Relaxed structures: P-3m1 MgCl2(0001) on Pnma Zr3N4(100)

6 cells of MgCl2(0001) on 2 of Zr3N4(100), with [1-100] along [010]; the film is strained by +4.8% and −0.3% in the plane and −1.3% along its normal. The learned potential PET-MAD placed the film on the substrate, for up to three pairs of terminations. DFT then relaxed up to 6 Å on each side of the interface, with the rest of the substrate held and the rest of the film rigid, and the same atoms of each slab alone.

The interface (48 Cl, 24 Mg, 80 N and 60 Zr atoms), relaxed in r2SCAN+rVV10:
212
Lattice="6.5588 0 0 0 10.8134 0 0 0 60.48" pbc="T T F"
N 0.824 2.45 6.95
N 4.103 2.45 6.95
Zr 2.46 3.729 7.216
Zr 5.739 3.729 7.216
N 0.824 5.266 7.923
N 4.104 5.266 7.923
Zr 2.45 0.949 8.157
Zr 5.729 0.949 8.157
N 0.811 10.53 8.17
N 4.09 10.53 8.17
Zr 2.459 6.614 8.798
Zr 5.739 6.614 8.798
N 2.463 2.999 9.194
N 5.742 2.999 9.194
N 0.821 7.79 9.377
N 4.1 7.79 9.377
Zr 0.823 4.029 10.017
Zr 4.102 4.029 10.017
Zr 0.815 9.835 10.119
Zr 4.094 9.835 10.119
N 2.453 0.337 10.246
N 5.733 0.337 10.246
N 2.46 5.618 10.632
N 5.739 5.618 10.632
Zr 0.818 7.105 11.576
Zr 4.098 7.105 11.576
N 2.459 8.489 11.61
N 5.739 8.489 11.61
N 0.822 3.067 11.856
N 4.101 3.067 11.856
Zr 2.461 1.533 11.953
Zr 5.74 1.533 11.953
N 0.82 0.197 12.776
N 4.099 0.197 12.776
Zr 2.46 4.395 13.129
Zr 5.739 4.395 13.129
N 0.82 5.709 13.171
N 4.099 5.709 13.171
Zr 2.46 9.468 13.502
Zr 5.739 9.468 13.502
N 2.46 2.443 14.126
N 5.739 2.443 14.126
N 0.82 8.371 14.226
N 4.099 8.371 14.226
Zr 0.82 1.345 14.85
Zr 4.099 1.345 14.85
N 2.46 5.105 15.181
N 5.739 5.105 15.181
Zr 0.82 6.418 15.223
Zr 4.099 6.418 15.223
N 2.46 10.616 15.577
N 5.739 10.616 15.577
Zr 0.82 9.216 16.436
Zr 4.099 9.216 16.436
N 2.46 7.728 16.489
N 5.739 7.728 16.489
N 0.82 2.321 16.746
N 4.099 2.321 16.746
Zr 2.46 3.809 16.798
Zr 5.739 3.809 16.798
N 0.82 5.21 17.658
N 4.099 5.21 17.658
Zr 2.46 1.012 18.012
Zr 5.739 1.012 18.012
N 0.82 10.511 18.053
N 4.099 10.511 18.053
Zr 2.46 6.752 18.384
Zr 5.739 6.752 18.384
N 2.46 2.964 19.009
N 5.739 2.964 19.009
N 0.82 7.849 19.108
N 4.099 7.849 19.108
Zr 0.82 4.061 19.733
Zr 4.099 4.061 19.733
N 2.46 0.302 20.063
N 5.739 0.302 20.063
Zr 0.82 9.802 20.105
Zr 4.099 9.802 20.105
N 2.46 5.604 20.459
N 5.739 5.604 20.459
Zr 0.82 7.004 21.319
Zr 4.099 7.004 21.319
N 2.46 8.492 21.371
N 5.739 8.492 21.371
N 0.82 3.086 21.628
N 4.099 3.086 21.628
Zr 2.46 1.597 21.68
Zr 5.739 1.597 21.68
N 0.82 0.197 22.54
N 4.099 0.197 22.54
Zr 2.46 4.395 22.894
Zr 5.739 4.395 22.894
N 0.82 5.709 22.936
N 4.099 5.709 22.936
Zr 2.46 9.468 23.266
Zr 5.739 9.468 23.266
N 2.46 2.443 23.891
N 5.739 2.443 23.891
N 0.82 8.371 23.99
N 4.099 8.371 23.99
Zr 0.82 1.345 24.615
Zr 4.099 1.345 24.615
N 2.46 5.105 24.945
N 5.739 5.105 24.945
Zr 0.82 6.418 24.987
Zr 4.099 6.418 24.987
N 2.46 10.616 25.341
N 5.739 10.616 25.341
N 2.462 7.746 26.237
N 5.735 7.746 26.237
Zr 0.82 9.266 26.208
Zr 4.099 9.272 26.2
N 0.82 2.33 26.496
N 4.099 2.328 26.497
Zr 2.46 3.718 26.511
Zr 5.738 3.718 26.511
N 0.82 5.21 27.447
N 4.099 5.207 27.443
N 0.824 10.519 27.861
N 4.103 10.516 27.864
Zr 2.463 1.009 27.977
Zr 5.742 1.009 27.976
Zr 2.454 6.79 28.095
Zr 5.74 6.789 28.095
N 2.458 3.029 28.731
N 5.74 3.029 28.731
N 0.817 7.846 28.849
N 4.097 7.84 28.873
Zr 0.819 4.203 29.303
Zr 4.099 4.207 29.303
N 2.462 0.295 29.946
N 5.746 0.297 29.945
Zr 0.824 9.882 29.921
Zr 4.105 9.894 29.927
N 2.466 5.569 30.141
N 5.734 5.571 30.14
Zr 0.811 7.082 30.898
Zr 4.09 7.089 30.886
N 2.443 8.361 31.13
N 5.748 8.366 31.131
Cl 4.139 0.457 33.582
Cl 0.87 2.312 33.558
Cl 4.139 4.135 33.603
Cl 0.825 5.936 33.645
Cl 0.848 9.523 33.73
Cl 4.1 7.62 33.816
Mg 1.974 0.501 34.939
Mg 5.245 2.267 34.874
Mg 1.956 4.062 34.936
Mg 5.253 9.538 34.983
Mg 5.181 5.866 35.129
Mg 1.918 7.744 35.081
Cl 6.326 0.549 36.314
Cl 3.066 2.293 36.269
Cl 6.332 4.057 36.297
Cl 2.966 5.839 36.377
Cl 6.315 7.695 36.392
Cl 3.077 9.537 36.359
Cl 4.197 0.493 39.407
Cl 0.917 2.295 39.407
Cl 4.197 4.097 39.407
Cl 0.917 5.9 39.407
Cl 4.197 7.702 39.407
Cl 0.917 9.504 39.407
Mg 2.009 0.493 40.744
Mg 5.289 2.296 40.744
Mg 2.009 4.098 40.744
Mg 5.289 5.9 40.744
Mg 2.009 7.702 40.744
Mg 5.289 9.504 40.744
Cl 6.379 0.493 42.082
Cl 3.1 2.295 42.082
Cl 6.379 4.097 42.082
Cl 3.1 5.899 42.082
Cl 6.379 7.702 42.082
Cl 3.1 9.504 42.082
Cl 4.197 0.493 45.177
Cl 0.917 2.295 45.177
Cl 4.197 4.097 45.177
Cl 0.917 5.9 45.177
Cl 4.197 7.702 45.177
Cl 0.917 9.504 45.177
Mg 2.009 0.493 46.514
Mg 5.289 2.296 46.514
Mg 2.009 4.098 46.514
Mg 5.289 5.9 46.514
Mg 2.009 7.702 46.514
Mg 5.289 9.504 46.514
Cl 6.379 0.493 47.852
Cl 3.1 2.295 47.852
Cl 6.379 4.097 47.852
Cl 3.1 5.899 47.852
Cl 6.379 7.702 47.852
Cl 3.1 9.504 47.852
Cl 4.237 0.491 50.931
Cl 0.958 2.293 50.931
Cl 4.237 4.095 50.931
Cl 0.958 5.897 50.931
Cl 4.237 7.699 50.931
Cl 0.958 9.502 50.931
Mg 2.05 0.492 52.267
Mg 5.329 2.294 52.267
Mg 2.05 4.096 52.267
Mg 5.329 5.899 52.267
Mg 2.05 7.701 52.267
Mg 5.329 9.503 52.267
Cl 6.423 0.492 53.616
Cl 3.143 2.294 53.616
Cl 6.423 4.097 53.616
Cl 3.143 5.899 53.616
Cl 6.423 7.701 53.616
Cl 3.143 9.503 53.616

The strained slab of P-3m1 MgCl2(0001) alone (48 Cl and 24 Mg atoms), relaxed in r2SCAN+rVV10:
72
Lattice="6.5588 0 0 0 10.8134 0 0 0 33.6" pbc="T T F"
Cl 4.141 0.492 6.82
Cl 0.861 2.294 6.822
Cl 4.14 4.095 6.82
Cl 0.863 5.899 6.822
Cl 4.142 7.701 6.822
Cl 0.863 9.503 6.821
Mg 1.949 0.495 8.17
Mg 5.231 2.295 8.164
Mg 1.952 4.097 8.168
Mg 5.231 5.899 8.167
Mg 1.952 7.703 8.168
Mg 5.231 9.506 8.166
Cl 6.332 0.493 9.502
Cl 3.049 2.294 9.502
Cl 6.326 4.096 9.504
Cl 3.048 5.899 9.502
Cl 6.327 7.702 9.502
Cl 3.048 9.506 9.504
Cl 4.214 0.489 12.572
Cl 0.934 2.291 12.572
Cl 4.214 4.094 12.572
Cl 0.934 5.896 12.572
Cl 4.214 7.698 12.572
Cl 0.934 9.5 12.572
Mg 2.026 0.489 13.909
Mg 5.306 2.292 13.909
Mg 2.026 4.094 13.909
Mg 5.306 5.896 13.909
Mg 2.026 7.698 13.909
Mg 5.306 9.501 13.909
Cl 6.396 0.489 15.246
Cl 3.117 2.291 15.246
Cl 6.396 4.093 15.246
Cl 3.117 5.896 15.246
Cl 6.396 7.698 15.246
Cl 3.117 9.5 15.246
Cl 4.214 0.489 18.341
Cl 0.934 2.291 18.341
Cl 4.214 4.094 18.341
Cl 0.934 5.896 18.341
Cl 4.214 7.698 18.341
Cl 0.934 9.5 18.341
Mg 2.026 0.489 19.678
Mg 5.306 2.292 19.678
Mg 2.026 4.094 19.678
Mg 5.306 5.896 19.678
Mg 2.026 7.698 19.678
Mg 5.306 9.501 19.678
Cl 6.396 0.489 21.016
Cl 3.117 2.291 21.016
Cl 6.396 4.093 21.016
Cl 3.117 5.896 21.016
Cl 6.396 7.698 21.016
Cl 3.117 9.5 21.016
Cl 4.255 0.487 24.095
Cl 0.975 2.289 24.095
Cl 4.255 4.091 24.095
Cl 0.975 5.894 24.095
Cl 4.255 7.696 24.095
Cl 0.975 9.498 24.095
Mg 2.067 0.488 25.432
Mg 5.346 2.29 25.432
Mg 2.067 4.093 25.432
Mg 5.346 5.895 25.432
Mg 2.067 7.697 25.432
Mg 5.346 9.499 25.432
Cl 6.44 0.488 26.78
Cl 3.16 2.291 26.78
Cl 6.44 4.093 26.78
Cl 3.16 5.895 26.78
Cl 6.44 7.697 26.78
Cl 3.16 9.499 26.78

The interface (48 Cl, 24 Mg, 80 N and 60 Zr atoms), relaxed in r2SCAN+rVV10:
212
Lattice="6.5588 0 0 0 10.8134 0 0 0 60.48" pbc="T T F"
N 2.455 2.874 7.371
N 5.735 2.874 7.371
Zr 0.815 4.011 7.664
Zr 4.094 4.011 7.664
N 2.459 0.193 7.793
N 5.738 0.193 7.793
N 2.459 5.668 8.303
N 5.738 5.668 8.303
Zr 0.818 9.987 8.375
Zr 4.097 9.987 8.375
Zr 0.816 6.855 9.102
Zr 4.096 6.855 9.102
N 2.461 8.454 9.143
N 5.741 8.454 9.143
Zr 2.457 1.744 9.211
Zr 5.736 1.744 9.211
N 0.817 3.204 9.559
N 4.097 3.204 9.559
N 0.817 0.17 10.242
N 4.097 0.17 10.242
Zr 2.459 4.372 10.762
Zr 5.738 4.372 10.762
N 0.819 5.771 10.774
N 4.099 5.771 10.774
Zr 2.46 9.453 11.131
Zr 5.74 9.453 11.131
N 2.458 2.429 11.705
N 5.737 2.429 11.705
N 0.821 8.397 11.849
N 4.1 8.397 11.849
Zr 0.82 1.345 12.426
Zr 4.099 1.345 12.426
N 2.46 5.105 12.756
N 5.739 5.105 12.756
Zr 0.82 6.418 12.798
Zr 4.099 6.418 12.798
N 2.46 10.616 13.152
N 5.739 10.616 13.152
Zr 0.82 9.216 14.012
Zr 4.099 9.216 14.012
N 2.46 7.728 14.064
N 5.739 7.728 14.064
N 0.82 2.321 14.321
N 4.099 2.321 14.321
Zr 2.46 3.809 14.373
Zr 5.739 3.809 14.373
N 0.82 5.21 15.233
N 4.099 5.21 15.233
Zr 2.46 1.012 15.587
Zr 5.739 1.012 15.587
N 0.82 10.511 15.629
N 4.099 10.511 15.629
Zr 2.46 6.752 15.959
Zr 5.739 6.752 15.959
N 2.46 2.964 16.584
N 5.739 2.964 16.584
N 0.82 7.849 16.683
N 4.099 7.849 16.683
Zr 0.82 4.061 17.308
Zr 4.099 4.061 17.308
N 2.46 0.302 17.638
N 5.739 0.302 17.638
Zr 0.82 9.802 17.68
Zr 4.099 9.802 17.68
N 2.46 5.604 18.034
N 5.739 5.604 18.034
Zr 0.82 7.004 18.894
Zr 4.099 7.004 18.894
N 2.46 8.492 18.946
N 5.739 8.492 18.946
N 0.82 3.086 19.203
N 4.099 3.086 19.203
Zr 2.46 1.597 19.256
Zr 5.739 1.597 19.256
N 0.82 0.197 20.115
N 4.099 0.197 20.115
Zr 2.46 4.395 20.469
Zr 5.739 4.395 20.469
N 0.82 5.709 20.511
N 4.099 5.709 20.511
Zr 2.46 9.468 20.841
Zr 5.739 9.468 20.841
N 2.46 2.443 21.466
N 5.739 2.443 21.466
N 0.82 8.371 21.565
N 4.099 8.371 21.565
Zr 0.82 1.345 22.19
Zr 4.099 1.345 22.19
N 2.46 5.105 22.521
N 5.739 5.105 22.521
Zr 0.82 6.418 22.563
Zr 4.099 6.418 22.563
N 2.46 10.616 22.916
N 5.739 10.616 22.916
N 2.46 7.728 23.828
N 5.739 7.728 23.828
Zr 0.82 9.216 23.776
Zr 4.099 9.216 23.776
N 0.82 2.321 24.086
N 4.099 2.321 24.086
Zr 2.46 3.809 24.138
Zr 5.739 3.809 24.138
N 0.82 5.21 24.998
N 4.099 5.21 24.998
Zr 2.46 1.012 25.351
Zr 5.739 1.012 25.351
N 0.82 10.511 25.393
N 4.099 10.511 25.393
Zr 2.46 6.797 25.765
Zr 5.739 6.798 25.761
N 2.46 2.985 26.339
N 5.739 2.989 26.336
N 0.82 7.874 26.407
N 4.1 7.875 26.407
Zr 0.822 4.056 27.036
Zr 4.097 4.057 27.037
N 2.46 0.345 27.346
N 5.739 0.346 27.346
Zr 0.82 9.786 27.408
Zr 4.099 9.786 27.408
N 2.461 5.562 27.933
N 5.74 5.562 27.933
N 2.459 8.59 28.579
N 5.74 8.58 28.583
Zr 2.46 1.461 28.991
Zr 5.739 1.458 28.996
N 0.82 3.059 29.038
N 4.1 3.06 29.038
Zr 0.824 7.149 28.978
Zr 4.096 7.15 28.98
N 0.818 0.237 29.743
N 4.102 0.239 29.744
Zr 2.461 4.553 29.826
Zr 5.74 4.559 29.802
N 0.823 5.597 30.377
N 4.099 5.597 30.38
Zr 2.458 9.46 30.46
Zr 5.739 9.453 30.462
N 0.826 8.315 30.783
N 4.093 8.318 30.779
Cl 2.479 3.701 33.107
Cl 2.456 0.077 33.228
Cl 5.766 1.92 33.161
Cl 5.764 5.555 33.228
Cl 2.479 7.332 33.319
Cl 5.731 9.209 33.39
Mg 3.58 1.94 34.506
Mg 0.283 3.764 34.513
Mg 3.606 5.548 34.514
Mg 0.341 7.305 34.568
Mg 0.269 0.154 34.678
Mg 3.545 9.088 34.682
Cl 4.616 0.19 35.941
Cl 1.396 1.969 35.864
Cl 4.652 3.717 35.854
Cl 1.419 5.472 35.901
Cl 4.716 7.308 35.956
Cl 1.38 9.154 35.982
Cl 2.547 0.133 38.987
Cl 5.827 1.936 38.987
Cl 2.547 3.738 38.987
Cl 5.827 5.54 38.987
Cl 2.547 7.342 38.987
Cl 5.827 9.145 38.987
Mg 0.36 0.134 40.324
Mg 3.639 1.936 40.324
Mg 0.36 3.738 40.324
Mg 3.639 5.54 40.324
Mg 0.36 7.343 40.324
Mg 3.639 9.145 40.324
Cl 4.73 0.133 41.662
Cl 1.45 1.935 41.662
Cl 4.73 3.737 41.662
Cl 1.45 5.54 41.662
Cl 4.73 7.342 41.662
Cl 1.45 9.144 41.662
Cl 2.547 0.133 44.757
Cl 5.827 1.936 44.757
Cl 2.547 3.738 44.757
Cl 5.827 5.54 44.757
Cl 2.547 7.342 44.757
Cl 5.827 9.145 44.757
Mg 0.36 0.134 46.094
Mg 3.639 1.936 46.094
Mg 0.36 3.738 46.094
Mg 3.639 5.54 46.094
Mg 0.36 7.343 46.094
Mg 3.639 9.145 46.094
Cl 4.73 0.133 47.432
Cl 1.45 1.935 47.432
Cl 4.73 3.737 47.432
Cl 1.45 5.54 47.432
Cl 4.73 7.342 47.432
Cl 1.45 9.144 47.432
Cl 2.588 0.131 50.511
Cl 5.867 1.933 50.511
Cl 2.588 3.735 50.511
Cl 5.867 5.538 50.511
Cl 2.588 7.34 50.511
Cl 5.867 9.142 50.511
Mg 0.4 0.132 51.847
Mg 3.679 1.935 51.847
Mg 0.4 3.737 51.847
Mg 3.679 5.539 51.847
Mg 0.4 7.341 51.847
Mg 3.679 9.143 51.847
Cl 4.773 0.133 53.196
Cl 1.494 1.935 53.196
Cl 4.773 3.737 53.196
Cl 1.494 5.539 53.196
Cl 4.773 7.341 53.196
Cl 1.494 9.144 53.196

The interface (48 Cl, 24 Mg, 80 N and 60 Zr atoms), relaxed in r2SCAN+rVV10:
212
Lattice="6.5588 0 0 0 10.8134 0 0 0 60.48" pbc="T T F"
N 2.456 7.894 6.753
N 5.735 7.894 6.753
Zr 0.817 8.92 7.224
Zr 4.096 8.92 7.224
N 0.836 0.218 7.605
N 4.116 0.218 7.605
N 0.819 5.283 8.18
N 4.099 5.283 8.18
Zr 2.474 1.109 8.425
Zr 5.753 1.109 8.425
Zr 2.458 6.509 8.426
Zr 5.738 6.509 8.426
N 0.817 8.097 9.164
N 4.097 8.097 9.164
N 2.455 2.812 9.512
N 5.734 2.812 9.512
Zr 0.815 4.086 9.856
Zr 4.094 4.086 9.856
N 2.468 0.166 10.229
N 5.747 0.166 10.229
Zr 0.829 9.7 10.517
Zr 4.108 9.7 10.517
N 2.457 5.658 10.659
N 5.736 5.658 10.659
Zr 0.816 6.895 11.494
Zr 4.095 6.895 11.494
N 2.458 8.456 11.604
N 5.737 8.456 11.604
Zr 2.46 1.676 11.837
Zr 5.74 1.676 11.837
N 0.819 3.135 11.902
N 4.098 3.135 11.902
N 0.82 0.197 12.753
N 4.099 0.197 12.753
Zr 2.46 4.395 13.107
Zr 5.739 4.395 13.107
N 0.82 5.709 13.149
N 4.099 5.709 13.149
Zr 2.46 9.468 13.48
Zr 5.739 9.468 13.48
N 2.46 2.443 14.104
N 5.739 2.443 14.104
N 0.82 8.371 14.204
N 4.099 8.371 14.204
Zr 0.82 1.345 14.828
Zr 4.099 1.345 14.828
N 2.46 5.105 15.159
N 5.739 5.105 15.159
Zr 0.82 6.418 15.201
Zr 4.099 6.418 15.201
N 2.46 10.616 15.554
N 5.739 10.616 15.554
Zr 0.82 9.216 16.414
Zr 4.099 9.216 16.414
N 2.46 7.728 16.466
N 5.739 7.728 16.466
N 0.82 2.321 16.724
N 4.099 2.321 16.724
Zr 2.46 3.809 16.776
Zr 5.739 3.809 16.776
N 0.82 5.21 17.636
N 4.099 5.21 17.636
Zr 2.46 1.012 17.989
Zr 5.739 1.012 17.989
N 0.82 10.511 18.031
N 4.099 10.511 18.031
Zr 2.46 6.752 18.362
Zr 5.739 6.752 18.362
N 2.46 2.964 18.987
N 5.739 2.964 18.987
N 0.82 7.849 19.086
N 4.099 7.849 19.086
Zr 0.82 4.061 19.711
Zr 4.099 4.061 19.711
N 2.46 0.302 20.041
N 5.739 0.302 20.041
Zr 0.82 9.802 20.083
Zr 4.099 9.802 20.083
N 2.46 5.604 20.437
N 5.739 5.604 20.437
Zr 0.82 7.004 21.296
Zr 4.099 7.004 21.296
N 2.46 8.492 21.349
N 5.739 8.492 21.349
N 0.82 3.086 21.606
N 4.099 3.086 21.606
Zr 2.46 1.597 21.658
Zr 5.739 1.597 21.658
N 0.82 0.197 22.518
N 4.099 0.197 22.518
Zr 2.46 4.395 22.872
Zr 5.739 4.395 22.872
N 0.82 5.709 22.914
N 4.099 5.709 22.914
Zr 2.46 9.468 23.244
Zr 5.739 9.468 23.244
N 2.46 2.443 23.869
N 5.739 2.443 23.869
N 0.82 8.371 23.968
N 4.099 8.371 23.968
Zr 0.82 1.345 24.593
Zr 4.099 1.345 24.593
N 2.46 5.105 24.923
N 5.739 5.105 24.923
Zr 0.82 6.418 24.965
Zr 4.099 6.418 24.965
N 2.46 10.616 25.319
N 5.739 10.616 25.319
N 2.46 7.7 26.185
N 5.739 7.699 26.184
Zr 0.819 9.145 26.243
Zr 4.1 9.145 26.243
N 0.818 2.349 26.471
N 4.101 2.349 26.471
Zr 2.46 3.913 26.562
Zr 5.739 3.912 26.558
N 0.821 5.155 27.386
N 4.099 5.155 27.386
Zr 2.46 1.1 27.553
Zr 5.739 1.102 27.563
N 0.82 10.639 27.838
N 4.099 10.64 27.838
Zr 2.46 6.728 28.225
Zr 5.739 6.723 28.224
N 0.819 7.971 28.602
N 4.101 7.971 28.602
N 2.46 2.684 28.907
N 5.739 2.686 28.919
Zr 0.824 4.281 29.658
Zr 4.096 4.28 29.658
Zr 0.817 9.698 29.652
Zr 4.102 9.698 29.652
N 2.46 5.498 29.886
N 5.739 5.492 29.882
N 2.46 10.56 30.474
N 5.739 10.593 30.471
Zr 2.459 1.852 30.838
Zr 5.74 1.875 30.845
N 0.833 2.913 31.319
N 4.086 2.91 31.319
Cl 2.458 0.778 33.839
Cl 5.768 6.148 33.782
Cl 2.486 7.985 33.775
Cl 5.762 9.786 33.839
Cl 2.477 4.369 33.867
Cl 5.741 2.486 33.966
Mg 0.32 4.379 35.149
Mg 3.59 6.157 35.122
Mg 0.294 7.938 35.124
Mg 3.553 2.591 35.222
Mg 3.572 9.747 35.16
Mg 0.263 0.738 35.296
Cl 4.692 4.386 36.525
Cl 1.394 6.191 36.5
Cl 4.667 7.952 36.484
Cl 1.394 9.736 36.511
Cl 4.608 0.718 36.563
Cl 1.393 2.563 36.562
Cl 2.538 0.757 39.59
Cl 5.817 2.559 39.59
Cl 2.538 4.362 39.59
Cl 5.817 6.164 39.59
Cl 2.538 7.966 39.59
Cl 5.817 9.768 39.59
Mg 0.35 0.758 40.927
Mg 3.63 2.56 40.927
Mg 0.35 4.362 40.927
Mg 3.63 6.164 40.927
Mg 0.35 7.967 40.927
Mg 3.63 9.769 40.927
Cl 4.72 0.757 42.265
Cl 1.441 2.559 42.265
Cl 4.72 4.362 42.265
Cl 1.441 6.164 42.265
Cl 4.72 7.966 42.265
Cl 1.441 9.768 42.265
Cl 2.538 0.757 45.36
Cl 5.817 2.559 45.36
Cl 2.538 4.362 45.36
Cl 5.817 6.164 45.36
Cl 2.538 7.966 45.36
Cl 5.817 9.768 45.36
Mg 0.35 0.758 46.697
Mg 3.63 2.56 46.697
Mg 0.35 4.362 46.697
Mg 3.63 6.164 46.697
Mg 0.35 7.967 46.697
Mg 3.63 9.769 46.697
Cl 4.72 0.757 48.035
Cl 1.441 2.559 48.035
Cl 4.72 4.362 48.035
Cl 1.441 6.164 48.035
Cl 4.72 7.966 48.035
Cl 1.441 9.768 48.035
Cl 2.579 0.755 51.114
Cl 5.858 2.557 51.114
Cl 2.579 4.359 51.114
Cl 5.858 6.162 51.114
Cl 2.579 7.964 51.114
Cl 5.858 9.766 51.114
Mg 0.391 0.756 52.45
Mg 3.67 2.558 52.45
Mg 0.391 4.361 52.45
Mg 3.67 6.163 52.45
Mg 0.391 7.965 52.45
Mg 3.67 9.767 52.45
Cl 4.764 0.757 53.799
Cl 1.484 2.559 53.799
Cl 4.764 4.361 53.799
Cl 1.484 6.163 53.799
Cl 4.764 7.965 53.799
Cl 1.484 9.768 53.799
